Relaxed point defects in Hf3N4 (Fd-3m)

Each is one defect in a periodic cell, named by the atoms that it adds and removes. Nearby atoms may have rearranged, and its site needn't be the most stable one. Unless it was free, the lattice is the bulk crystal's, which may come from another functional.

One N vacancy (Hf36N47), relaxed in r2SCAN:
83
Lattice="9.0424 4.5212 -4.5212 13.5636 0 -13.5636 13.5636 18.0848 -13.5636" pbc="T T T"
N 29.441 18.026 -27.189
Hf 31.639 18.103 -27.119
Hf 28.246 19.207 -26.009
Hf 27.136 15.824 -24.869
N 29.321 15.762 -24.933
N 24.933 15.894 -24.794
N 27.066 18.026 -24.813
N 27.058 15.901 -22.676
N 24.941 18.019 -22.678
Hf 24.885 15.828 -22.628
Hf 27.136 18.103 -22.616
N 24.794 13.638 -22.535
N 22.667 15.762 -22.508
Hf 23.732 10.173 -21.474
Hf 23.735 19.216 -21.48
N 22.666 13.665 -20.413
N 24.796 15.764 -20.405
Hf 20.355 9.046 -20.336
N 22.542 8.971 -20.269
Hf 22.703 15.839 -20.331
N 22.531 18.009 -20.276
Hf 21.474 12.454 -19.217
N 22.53 15.893 -18.161
N 20.415 18.009 -18.16
Hf 20.339 6.783 -18.086
N 22.546 6.838 -18.145
N 20.422 8.971 -18.148
N 18.156 6.714 -18.011
N 20.278 13.665 -18.024
N 18.182 15.762 -18.024
Hf 20.359 15.839 -17.988
Hf 19.217 10.173 -16.959
Hf 19.211 19.216 -16.955
N 18.151 4.591 -15.887
N 20.278 6.715 -15.89
N 18.155 13.638 -15.897
N 20.286 15.764 -15.895
Hf 20.342 4.524 -15.827
Hf 18.098 6.775 -15.815
N 15.888 6.854 -15.752
Hf 15.844 9.029 -15.841
N 18.011 8.978 -15.759
Hf 18.062 15.828 -15.806
N 15.897 15.894 -15.758
N 18.013 18.019 -15.75
Hf 16.95 3.391 -14.677
Hf 16.966 12.443 -14.684
Hf 13.574 4.513 -13.553
Hf 15.813 6.8 -13.583
N 18.012 6.853 -13.632
N 15.891 8.971 -13.634
Hf 13.57 13.565 -13.558
Hf 15.822 15.824 -13.555
N 18.015 15.901 -13.633
N 15.759 4.585 -13.465
N 13.629 6.714 -13.498
N 15.758 13.638 -13.491
N 13.634 15.752 -13.493
Hf 14.695 10.173 -12.432
N 13.662 4.585 -11.368
N 15.763 6.714 -11.364
N 13.636 13.638 -11.369
Hf 13.544 6.8 -11.314
Hf 11.286 9.029 -11.283
N 11.375 6.854 -11.239
N 13.493 8.971 -11.236
Hf 12.45 3.391 -10.177
Hf 12.443 12.443 -10.161
N 13.496 6.853 -9.116
N 11.368 8.978 -9.116
Hf 9.046 4.522 -9.043
N 11.24 4.591 -8.976
N 9.116 6.714 -8.971
Hf 11.312 6.775 -9.029
N 9.114 4.593 -6.854
Hf 6.797 0.1 -6.767
Hf 11.3 4.524 -6.786
N 11.237 6.715 -6.849
Hf 9.041 6.783 -6.788
N 6.851 6.854 -6.712
Hf 7.922 3.406 -5.641
Hf 4.52 4.522 -4.518
N 6.709 4.593 -4.45
